Relaxed structures from a DFT study of these cases:
- an O vacancy near the interface of amorphous HfO2 on amorphous InGaZnO4
- an O vacancy with added H near the interface of amorphous HfO2 on amorphous InGaZnO4

They can include metastable forms and reference structures, such as a clean host or a free molecule. Learned potentials proposed many of the starting structures, and made any amorphous part.

A periodic cell (Ga20HHf40In20O159Zn20, charge +1), relaxed in r2SCAN:
260
Lattice="11 0 0 0 11 0 0 0 26.3517" pbc="T T T"
O 7.877 1.023 0.004
O 6.093 8.384 0.051
In 1.749 9.318 0.223
O 5.202 0.069 0.43
O 4.417 5.702 0.454
Ga 0.887 4.361 0.708
O 3.468 8.276 0.677
In 9.49 2.2 0.875
O 10.388 5.606 0.903
Zn 5.278 2.007 0.986
O 0.246 7.983 1.102
O 7.627 9.779 1.512
Zn 7.033 7.548 1.575
O 7.214 5.459 1.691
In 4.859 9.591 1.821
In 9.724 9.628 1.828
O 0.783 10.315 1.823
In 1.909 1.066 1.919
O 1.878 5.413 1.939
O 0.824 2.888 1.99
Zn 7.308 0.602 2.058
O 3.709 2.159 2.168
In 3.666 6.627 2.225
O 6.697 2.439 2.312
Ga 9.013 5.529 2.269
O 8.848 7.494 2.252
Ga 0.678 6.789 2.456
O 9.309 0.826 2.567
O 9.25 3.667 2.648
O 5.41 7.776 2.741
Zn 2.957 3.788 2.812
Zn 6.211 4.214 2.838
O 3.228 10.468 2.823
O 2.001 7.848 3.13
O 4.537 4.885 3.406
O 5.864 10.892 3.36
O 10.49 5.953 3.632
Ga 1.629 9.639 3.551
Zn 4.252 0.965 3.713
In 0.138 3.87 3.794
Zn 8.169 2.49 3.877
O 10.396 9.331 3.891
O 1.261 0.668 4.063
O 7.727 6.013 4.446
O 2.045 4.028 4.516
In 9.181 7.65 4.47
In 10.232 0.414 4.557
In 5.862 7.228 4.701
Ga 6.876 10.412 4.786
O 3.746 6.873 4.874
O 7.353 8.693 4.938
O 6.772 3.294 5.042
O 10.191 2.631 5.141
O 8.202 0.717 5.151
O 3.776 1.768 5.384
In 3.713 4.84 5.443
O 2.13 9.495 5.401
Ga 7.312 4.859 5.828
In 2.061 0.659 6.062
Zn 5.456 2.189 6.096
Ga 3.072 8.063 6.058
O 6.031 0.136 6.266
O 5.706 5.686 6.264
O 9.971 7.569 6.41
O 0.014 10.776 6.447
O 4.81 8.553 6.659
Zn 0.456 8.847 6.671
Ga 10.62 3.061 6.893
Ga 7.774 0.958 7.035
O 0.179 4.784 7.117
O 8.414 4.908 7.286
O 1.877 7.483 7.312
O 3.32 4.495 7.433
Ga 9.868 6.067 7.42
Ga 4.959 10.213 7.454
O 0.991 1.943 7.576
O 9.209 2.132 7.702
Zn 5.634 7.063 7.652
O 3.237 10.835 7.695
O 6.5 2.195 7.755
Zn 1.77 5.642 7.922
O 8.559 10.558 7.935
In 10.441 0.405 8.413
O 7.181 7.348 8.741
O 0.759 9.636 8.782
In 7.827 3.456 8.883
Zn 2.094 2.343 9.046
O 5.871 10.479 8.988
Ga 4.263 4.57 9.053
O 4.561 6.503 9.139
O 10.504 6.62 9.118
In 7.669 9.247 9.211
Ga 2.519 10.129 9.257
Zn 5.618 1.516 9.508
O 3.91 2.781 9.542
O 6.109 4.464 9.642
Ga 0.079 8.259 9.814
O 9.548 4.031 9.86
O 2.444 5.494 9.876
O 3.773 9.02 10.04
O 2.123 0.606 10.247
In 6.396 6.365 10.448
Ga 3.302 7.193 10.399
O 9.477 8.9 10.399
O 10.011 0.87 10.457
O 7.354 2.06 10.501
Ga 9.765 5.685 10.562
O 1.218 2.949 10.774
O 1.52 7.856 10.921
O 4.919 0.793 11.18
O 6.867 9.489 11.213
Ga 5.02 9.982 11.156
Ga 1.718 4.625 11.344
O 8.273 6.356 11.346
Zn 0.621 0.312 11.444
In 8.086 0.324 11.52
In 10.199 2.83 11.502
In 3.32 1.994 11.574
O 0.052 5.292 11.849
O 4.695 6.698 11.761
O 3.316 4.073 12.099
Zn 7.017 3.037 12.224
In 8.716 8.216 12.332
H 8.767 3.426 12.51
O 1.182 10.039 12.737
Ga 1.266 8.228 12.796
O 4.34 9.506 12.834
Ga 4.459 5.231 12.876
O 8.979 10.153 12.937
O 10.87 1.469 13.023
O 7.075 1.266 13.101
O 10.567 7.558 13.245
O 5.985 4.234 13.288
O 2.736 1.317 13.429
O 2.194 6.667 13.365
O 1.023 3.916 13.732
O 7.25 7.659 13.673
Zn 5.581 8.432 13.702
Zn 10.54 10.573 13.796
Zn 2.998 10.413 13.908
Hf 0.347 5.757 14.001
Hf 1.214 2.133 14.448
O 4.155 5.466 14.731
O 1.841 8.704 14.825
Hf 6.947 0.971 14.996
O 9.621 5.551 15.032
Zn 8.03 6.801 15.122
Hf 3.033 7.154 15.311
O 5.306 2.246 15.358
Hf 5.562 4.226 15.432
O 0.279 0.111 15.504
O 4.809 8.106 15.476
O 8.181 2.428 15.71
O 8.39 10.795 15.671
O 1.371 5.937 15.83
O 5.593 10.723 15.848
O 2.922 10.758 15.92
O 2.585 2.546 15.996
O 10.836 2.637 16.002
O 7.196 5.204 15.951
Hf 9.123 4.1 16.324
Hf 9.673 0.981 16.538
Hf 1.298 9.683 16.624
Hf 4.165 1.151 16.655
O 7.616 7.818 16.774
Hf 5.938 9.054 17.01
O 10.708 8.1 17.133
O 2.487 7.837 17.232
O 5.227 4.291 17.421
O 10.843 4.504 17.52
Hf 1.567 3.253 17.586
Hf 0.807 6.519 17.734
O 10.101 10.532 17.93
O 5.705 1.45 18.037
O 8.325 4.569 18.076
O 5.195 7.449 18.088
Hf 6.689 5.955 18.179
Hf 8.954 8.65 18.197
O 9.237 2.045 18.261
O 3.263 2.175 18.372
O 7.345 9.926 18.353
O 1.994 10.305 18.357
O 4.75 10.021 18.479
O 2.108 5.018 18.632
O 0.75 2.011 18.883
Hf 3.515 8.46 19.069
Hf 5.094 3.163 19.181
O 8.078 7.07 19.198
Hf 9.867 3.853 19.356
O 10.611 5.978 19.423
Hf 9.801 0.611 19.65
O 1.605 7.616 19.61
Hf 6.211 0.224 19.692
Hf 2.471 0.75 19.791
O 5.844 5.152 19.78
O 9.977 8.657 19.993
O 6.748 2.404 20.156
O 4.467 1.219 20.408
Hf 1.44 5.668 20.529
O 8.163 0.001 20.617
O 8.647 4.758 20.614
O 2.916 9.839 20.613
O 0.479 0.109 20.687
O 4.221 7.534 20.7
O 9.613 2.278 20.834
O 4.045 3.813 20.82
O 0.436 4.008 20.841
Hf 9.263 6.695 20.951
Hf 0.72 9.037 21.091
O 5.963 9.945 21.427
O 2.209 1.953 21.451
Hf 7.487 3.481 21.692
Hf 4.691 5.664 21.651
O 0.212 6.965 21.8
O 7.846 7.826 21.815
Hf 0.338 2.246 21.964
O 2.583 5.915 22.106
Hf 4.086 2.298 22.344
O 6.545 5.172 22.319
Hf 4.154 9.18 22.293
Hf 7.881 9.771 22.314
O 10.098 9.505 22.526
O 2.071 8.66 22.612
O 3.99 0.173 22.837
O 6.129 2.37 22.844
O 9.005 5.753 22.911
O 5.103 7.383 23.112
O 4.183 4.257 23.243
O 8.651 2.967 23.272
O 0.601 0.804 23.477
Hf 1.525 6.965 23.546
O 0.388 3.402 23.57
Hf 7.26 6.735 23.569
O 8.527 0.141 23.888
O 7.315 8.78 24.065
O 3.247 2.082 24.291
Hf 9.671 4.436 24.383
Hf 10.365 10.416 24.362
O 6.117 0.284 24.525
O 3.937 9.237 24.516
Hf 7.262 2.007 24.581
O 0.092 6.009 24.665
O 2.956 6.315 24.754
Hf 4.117 0.221 24.867
O 5.897 5.819 24.879
O 0.606 8.614 24.88
Hf 1.199 2.036 25.047
Hf 4.027 4.339 25.212
O 8.464 6.319 25.31
Hf 4.59 7.397 25.346
O 5.58 3.014 25.69
O 8.251 3.579 25.667
Hf 7.256 10.02 25.764
O 10.766 0.787 25.911
O 10.748 3.341 25.944
Hf 10.137 7.278 25.907
O 9.294 9.264 25.885
O 2.276 3.671 26.012
O 2.38 0.388 26.108
Zn 6.93 4.904 26.236

A periodic cell (Ga20HHf40In20O159Zn20, charge +3), relaxed in r2SCAN:
260
Lattice="11 0 0 0 11 0 0 0 26.3517" pbc="T T T"
O 7.861 1.042 0.031
O 6.058 8.4 0.106
In 1.716 9.315 0.262
O 5.174 0.08 0.454
O 4.4 5.693 0.455
Ga 0.872 4.343 0.721
O 3.44 8.27 0.675
In 9.511 2.177 0.878
O 10.376 5.602 0.907
Zn 5.226 2.019 0.985
O 0.207 7.969 1.137
O 7.621 9.79 1.535
Zn 6.97 7.526 1.621
O 7.186 5.457 1.677
In 4.833 9.581 1.833
In 1.883 1.053 1.923
In 9.691 9.581 1.868
O 0.74 10.306 1.864
O 0.754 2.85 1.986
O 1.835 5.374 2
Zn 7.26 0.613 2.06
O 3.663 2.166 2.199
Ga 8.991 5.527 2.248
In 3.626 6.609 2.197
O 6.614 2.45 2.336
O 8.783 7.476 2.314
Ga 0.645 6.781 2.501
O 9.247 0.879 2.627
O 9.218 3.679 2.641
Zn 6.138 4.243 2.803
O 5.334 7.761 2.8
Zn 2.953 3.791 2.897
O 3.2 10.454 2.851
O 1.99 7.83 3.162
O 5.841 10.888 3.393
O 4.504 4.913 3.484
Ga 1.614 9.624 3.59
Zn 4.223 0.961 3.72
O 10.441 5.946 3.665
Zn 8.121 2.479 3.813
In 0.098 3.86 3.78
O 10.316 9.314 3.938
O 1.236 0.621 4.1
O 7.593 6.018 4.513
In 9.084 7.632 4.516
In 10.193 0.412 4.571
O 1.991 3.97 4.592
In 5.738 7.168 4.763
Ga 6.824 10.377 4.828
O 7.242 8.646 5.019
O 6.812 3.233 5.079
O 3.648 6.786 5.053
O 8.169 0.661 5.204
O 10.222 2.636 5.186
O 3.74 1.76 5.412
O 2.041 9.437 5.474
In 3.612 4.755 5.589
Ga 7.247 4.826 5.857
Zn 5.459 2.148 6.038
In 2.016 0.642 6.088
Ga 2.955 8.008 6.182
O 5.986 0.098 6.333
O 5.588 5.505 6.396
O 9.918 7.575 6.466
O 10.949 10.79 6.49
Zn 0.376 8.859 6.719
O 4.704 8.499 6.759
Ga 10.659 3.087 6.916
Ga 7.769 0.988 7.034
O 0.178 4.795 7.339
O 8.413 4.941 7.281
Ga 9.873 6.098 7.498
O 1.798 7.467 7.495
Ga 4.879 10.177 7.479
O 0.998 1.937 7.639
O 6.476 2.231 7.727
O 9.208 2.172 7.713
O 3.218 4.385 7.667
Zn 5.426 6.956 7.719
O 3.169 10.828 7.747
O 8.463 10.663 8.118
Zn 1.762 5.649 8.217
In 10.409 0.449 8.434
O 7.083 7.271 8.624
In 7.82 3.534 8.788
O 0.637 9.669 8.857
Zn 2.189 2.401 9.02
Ga 4.445 4.44 9.091
O 5.776 10.422 9.059
In 7.589 9.15 9.159
O 4.369 6.351 9.281
O 10.377 6.71 9.287
Ga 2.421 10.06 9.272
Zn 5.661 1.409 9.422
O 4.035 2.647 9.588
O 6.187 4.528 9.838
O 9.492 4.039 9.937
Ga 10.949 8.378 10
O 3.692 8.918 9.967
O 2.066 5.644 10.313
O 2.22 0.528 10.37
O 7.301 2.17 10.353
O 10.057 0.935 10.49
In 6.252 6.616 10.495
O 9.301 9.026 10.491
Ga 9.544 5.713 10.595
Ga 3.115 7.2 10.592
O 1.312 2.969 10.749
Ga 4.992 9.839 11.037
O 1.431 8.139 11.087
O 6.533 8.762 11.055
O 5.282 0.662 11.32
In 8.099 0.588 11.384
In 10.324 2.841 11.423
O 8.116 6.404 11.402
Zn 0.743 0.352 11.587
In 3.559 1.76 11.575
Ga 2.005 4.402 11.646
Zn 6.713 3.272 11.891
O 4.55 6.762 11.903
O 3.718 3.868 12.059
O 10.002 4.841 12.396
In 8.55 8.321 12.363
H 9.097 5.039 12.708
O 4.242 9.49 12.737
O 0.194 9.947 12.675
Ga 4.572 5.243 12.917
O 7.665 1.955 12.98
Ga 1.044 8.365 12.957
O 8.171 10.342 12.962
O 10.766 1.631 13.061
O 10.43 7.383 13.176
O 2.616 1.084 13.286
O 6.184 4.447 13.283
O 1.254 4.025 13.371
O 2.023 6.71 13.389
Zn 5.514 8.329 13.478
O 7.204 7.648 13.749
Zn 9.986 10.833 13.8
Hf 0.298 5.726 14.046
Zn 3.286 10.369 14.12
Hf 1.31 2.141 14.4
Hf 7.243 1.052 14.709
O 4.164 5.5 14.737
O 1.849 8.867 14.705
O 5.53 2.296 15.135
O 9.619 5.656 15.16
Zn 8.079 6.918 15.208
Hf 2.969 7.18 15.245
O 4.712 8.224 15.32
Hf 5.638 4.287 15.43
O 8.841 10.971 15.375
O 0.614 0.396 15.476
O 5.909 10.819 15.705
O 8.269 2.455 15.751
O 2.718 2.654 15.824
O 10.935 2.867 15.828
O 1.376 5.905 15.825
O 3.2 10.768 16.015
O 7.199 5.342 16.054
Hf 9.122 4.163 16.395
Hf 9.945 1.151 16.523
Hf 4.398 1.289 16.544
O 7.67 8.205 16.662
Hf 1.313 9.81 16.652
Hf 5.859 9.049 16.774
O 2.486 7.899 17.138
O 10.769 8.155 17.069
O 5.222 4.179 17.362
Hf 1.702 3.376 17.488
O 10.868 4.527 17.548
Hf 0.825 6.57 17.748
O 10.457 10.597 17.767
O 5.217 7.374 17.888
O 5.751 1.423 18.021
O 8.321 4.547 18.133
Hf 9.059 8.754 18.144
O 9.335 2.061 18.226
O 3.349 2.217 18.249
Hf 6.69 5.964 18.228
O 2.19 10.286 18.325
O 5.079 9.884 18.5
O 7.937 10.393 18.531
O 2.158 5.093 18.603
O 0.897 2.088 18.698
Hf 3.564 8.494 19.033
O 8.108 7.154 19.081
Hf 5.105 3.14 19.184
Hf 9.93 3.837 19.366
O 10.629 6.03 19.413
Hf 9.637 0.5 19.589
O 1.628 7.654 19.559
Hf 2.49 0.818 19.701
Hf 6.283 0.24 19.755
O 5.839 5.13 19.764
O 9.998 8.785 19.954
O 6.775 2.406 20.133
O 4.481 1.244 20.352
Hf 1.45 5.698 20.524
O 0.447 0.133 20.564
O 8.689 4.759 20.62
O 4.233 7.516 20.623
O 2.961 9.872 20.576
O 9.671 2.226 20.737
O 4.041 3.811 20.811
O 0.481 4.002 20.814
O 8.124 0.151 20.886
Hf 9.274 6.705 20.942
Hf 0.736 9.103 21.075
O 2.211 1.925 21.412
O 5.962 9.927 21.418
Hf 7.486 3.485 21.684
Hf 4.675 5.671 21.664
O 0.21 6.997 21.766
O 7.862 7.834 21.802
Hf 0.335 2.187 21.925
O 2.579 5.947 22.104
Hf 4.077 2.304 22.345
O 6.54 5.171 22.302
Hf 4.156 9.205 22.273
Hf 7.875 9.773 22.376
O 10.103 9.518 22.532
O 2.069 8.691 22.588
O 4.008 0.188 22.831
O 6.121 2.378 22.834
O 9.011 5.76 22.892
O 5.083 7.375 23.073
O 8.662 2.936 23.228
O 4.165 4.263 23.24
O 0.6 0.781 23.459
O 0.379 3.368 23.536
Hf 1.521 6.997 23.549
Hf 7.26 6.727 23.557
O 8.519 0.105 23.968
O 7.268 8.752 24.098
O 3.229 2.078 24.284
Hf 9.682 4.417 24.345
Hf 10.375 10.4 24.382
O 6.11 0.282 24.545
O 3.949 9.241 24.497
Hf 7.261 2 24.575
O 0.093 6.005 24.64
O 2.949 6.34 24.753
Hf 4.109 0.219 24.875
O 5.888 5.839 24.875
O 0.611 8.607 24.895
Hf 1.19 2.043 25.026
Hf 4.013 4.344 25.216
O 8.464 6.316 25.295
Hf 4.59 7.415 25.334
O 8.239 3.583 25.613
O 5.56 3.019 25.689
Hf 7.261 10.02 25.789
O 10.768 0.789 25.91
O 10.738 3.347 25.928
Hf 10.135 7.257 25.901
O 9.289 9.239 25.902
O 2.264 3.67 26.018
O 2.368 0.374 26.12
Zn 6.933 4.9 26.212

A periodic cell (Ga20HHf40In20O159Zn20, charge +3), relaxed in r2SCAN:
260
Lattice="11 0 0 0 11 0 0 0 26.3517" pbc="T T T"
O 7.984 1.044 0.058
O 6.141 8.383 0.126
In 1.797 9.284 0.289
O 5.277 0.051 0.466
O 4.444 5.686 0.452
Ga 0.91 4.304 0.719
O 3.528 8.251 0.675
O 10.391 5.538 0.782
Zn 5.288 1.997 0.992
In 9.645 2.085 0.953
O 0.281 7.899 1.121
O 7.727 9.792 1.53
O 7.238 5.408 1.641
Zn 7.01 7.449 1.615
In 4.92 9.556 1.848
In 1.949 1.014 1.931
In 9.761 9.473 1.875
O 0.795 10.258 1.886
O 0.785 2.795 1.973
O 1.873 5.341 1.994
Zn 7.324 0.595 2.084
O 3.712 2.143 2.195
Ga 9.057 5.492 2.176
In 3.697 6.58 2.209
O 8.829 7.427 2.29
O 6.651 2.414 2.373
Ga 0.735 6.77 2.521
O 9.284 3.664 2.608
O 9.27 0.903 2.737
O 5.406 7.731 2.808
O 3.274 10.445 2.841
Zn 3.017 3.762 2.902
Zn 6.235 4.218 2.862
O 2.078 7.824 3.138
O 5.922 10.841 3.423
O 4.563 4.885 3.481
O 10.503 5.918 3.617
Ga 1.702 9.612 3.597
Zn 4.322 0.952 3.708
Zn 8.216 2.467 3.838
In 0.149 3.832 3.766
O 10.353 9.257 3.943
O 1.271 0.615 4.096
O 7.645 5.959 4.484
In 9.132 7.566 4.513
In 10.236 0.352 4.604
O 2.034 3.96 4.582
In 5.793 7.147 4.787
Ga 6.883 10.327 4.876
O 3.693 6.793 5.012
O 7.305 8.593 5.039
O 6.872 3.2 5.079
O 10.22 2.664 5.186
O 8.243 0.557 5.33
O 3.818 1.75 5.392
O 2.132 9.447 5.447
In 3.666 4.768 5.566
Ga 7.298 4.797 5.859
In 2.086 0.649 6.066
Zn 5.532 2.095 6.056
Ga 3.014 8.002 6.169
O 6.019 0.012 6.38
O 5.66 5.535 6.374
O 9.935 7.544 6.466
O 0.011 10.757 6.503
O 4.76 8.424 6.812
Zn 0.404 8.825 6.754
Ga 10.679 3.132 6.906
Ga 7.794 0.88 7.138
O 8.445 4.902 7.293
O 1.807 7.494 7.439
O 0.12 4.807 7.531
Ga 4.87 10.119 7.513
O 1.049 1.982 7.565
O 3.254 4.509 7.603
Ga 9.815 6.144 7.597
O 6.516 2.148 7.743
O 9.274 2.16 7.739
O 3.162 10.78 7.721
Zn 5.518 6.895 7.804
Zn 1.772 5.697 8.207
In 10.52 0.496 8.421
O 8.499 10.685 8.374
In 7.883 3.456 8.775
O 7.154 7.169 8.787
O 0.57 9.649 8.875
Zn 2.122 2.429 9.054
Ga 4.426 4.476 9.066
O 5.755 10.384 9.096
In 7.489 9.087 9.262
Ga 2.364 10.083 9.26
O 4.485 6.358 9.388
O 10.146 6.863 9.355
Zn 5.64 1.422 9.458
O 3.991 2.717 9.534
O 6.216 4.408 9.666
O 3.62 8.952 9.957
Ga 10.807 8.492 10.105
O 2.116 5.732 10.188
O 2.17 0.599 10.264
O 7.415 1.918 10.325
O 9.001 4.103 10.425
O 10.313 1.086 10.475
Ga 3.067 7.272 10.608
In 6.262 6.487 10.673
O 9.162 9.245 10.68
O 1.348 3.054 10.79
Ga 9.529 5.833 10.775
Ga 4.912 9.946 11.036
In 8.481 0.351 11.094
O 1.299 8.181 11.132
O 6.428 8.786 11.18
O 5.081 0.783 11.253
In 3.426 1.954 11.534
In 10.381 2.975 11.544
Zn 6.794 3.345 11.511
Zn 0.891 0.433 11.711
Ga 1.756 4.661 11.668
O 8.179 6.629 11.68
O 10.843 5.184 11.889
O 4.338 6.906 12.001
O 3.487 4.001 12.105
O 6.188 5.012 12.323
O 0.031 10.021 12.6
In 8.406 8.544 12.682
O 4.114 9.632 12.692
Ga 4.459 5.289 12.909
Ga 0.87 8.404 12.978
O 8.031 10.716 12.998
O 2.385 1.089 13.146
O 7.227 2.43 13.218
O 10.612 1.823 13.25
O 1.824 6.67 13.318
Zn 5.269 8.255 13.276
O 10.234 7.551 13.38
O 1.154 4.011 13.555
Zn 7.429 5.891 13.68
H 7.054 3.214 13.809
Hf 0.001 5.705 13.944
Zn 10.123 10.967 13.941
O 6.982 7.778 14.018
Zn 3.113 10.415 14.057
Hf 1.389 2.274 14.49
O 9.166 5.206 14.537
Hf 7.295 0.914 14.683
O 4.024 5.403 14.706
O 1.7 8.854 14.658
O 6.688 4.475 14.883
Hf 2.714 7.07 15.142
O 4.441 8.072 15.109
O 0.551 0.381 15.4
O 5.588 2.018 15.488
O 8.889 10.946 15.461
O 3.034 2.914 15.591
O 6.067 10.536 15.572
O 8.433 2.378 15.746
O 1.022 5.893 15.727
Hf 4.96 3.925 15.807
O 3.061 10.772 15.936
Hf 8.38 4.298 16.151
O 0.494 2.766 16.303
Hf 5.792 8.697 16.409
Hf 10.024 1.278 16.573
Hf 1.238 9.809 16.634
Hf 4.677 0.659 16.801
O 7.49 7.898 17.026
O 2.269 7.812 17.063
O 10.605 8.223 17.09
O 6.813 4.708 17.373
O 9.922 4.849 17.371
Hf 2.174 3.22 17.522
Hf 0.526 6.514 17.586
O 4.222 4.028 17.651
O 4.977 7.33 17.821
O 10.494 10.703 17.771
O 4.908 9.867 17.886
O 3.362 1.668 18.137
O 5.939 1.443 18.206
Hf 8.963 8.826 18.187
O 9.412 2.078 18.327
O 2.119 10.186 18.357
O 1.775 5.019 18.465
Hf 6.594 6.344 18.474
O 7.968 10.507 18.682
Hf 3.479 8.514 18.915
O 1.055 2.337 18.967
Hf 10.285 3.75 19.242
Hf 5.217 3.172 19.285
O 8.198 7.235 19.33
O 10.667 6.046 19.412
O 1.643 7.718 19.61
Hf 9.767 0.468 19.668
Hf 2.561 0.754 19.797
O 5.74 5.215 19.816
O 10.013 9.109 19.913
Hf 6.532 0.435 19.961
O 8.681 4.615 20.176
O 6.927 2.502 20.252
O 4.621 1.337 20.421
Hf 1.503 5.782 20.458
O 4.304 7.545 20.538
O 3.26 9.924 20.487
O 0.602 0.146 20.634
O 9.827 2.26 20.762
O 4.034 3.797 20.802
O 0.498 4.131 20.931
Hf 9.325 6.439 20.937
O 8.287 0.246 21.073
Hf 0.702 9.089 21.083
O 6.143 9.888 21.391
O 2.34 1.909 21.507
Hf 4.722 5.683 21.646
O 0.216 7.002 21.747
Hf 7.811 3.535 21.762
O 8.138 7.729 21.933
Hf 0.462 2.245 21.97
O 2.639 5.97 22.055
O 6.622 5.164 22.234
Hf 4.288 9.186 22.203
Hf 4.209 2.315 22.375
Hf 8.026 9.695 22.417
O 2.172 8.705 22.497
O 10.21 9.497 22.574
O 9.031 5.293 22.676
O 4.162 0.173 22.822
O 6.32 2.443 22.86
O 5.184 7.341 23.009
O 4.249 4.261 23.236
O 8.938 2.733 23.281
O 0.664 0.782 23.493
Hf 7.292 6.661 23.535
Hf 1.629 7.017 23.503
O 0.58 3.376 23.602
O 8.601 0.011 24.037
O 7.264 8.724 24.091
O 3.353 2.055 24.323
Hf 9.801 4.354 24.377
Hf 10.489 10.379 24.427
O 0.18 5.998 24.534
O 4.045 9.203 24.463
O 6.204 0.295 24.573
Hf 7.436 1.949 24.552
O 3.031 6.343 24.724
Hf 4.212 0.175 24.869
O 5.956 5.84 24.891
O 0.724 8.596 24.892
Hf 1.301 1.995 25.05
O 8.628 6.3 25.068
Hf 4.045 4.337 25.212
Hf 4.669 7.413 25.344
O 8.255 3.62 25.52
O 5.606 3.073 25.759
Hf 10.238 7.225 25.832
Hf 7.349 10 25.794
O 10.786 3.245 25.937
O 9.367 9.169 25.892
O 10.894 0.707 25.972
O 2.313 3.658 26.031
O 2.475 0.324 26.13
Zn 6.844 4.732 26.241
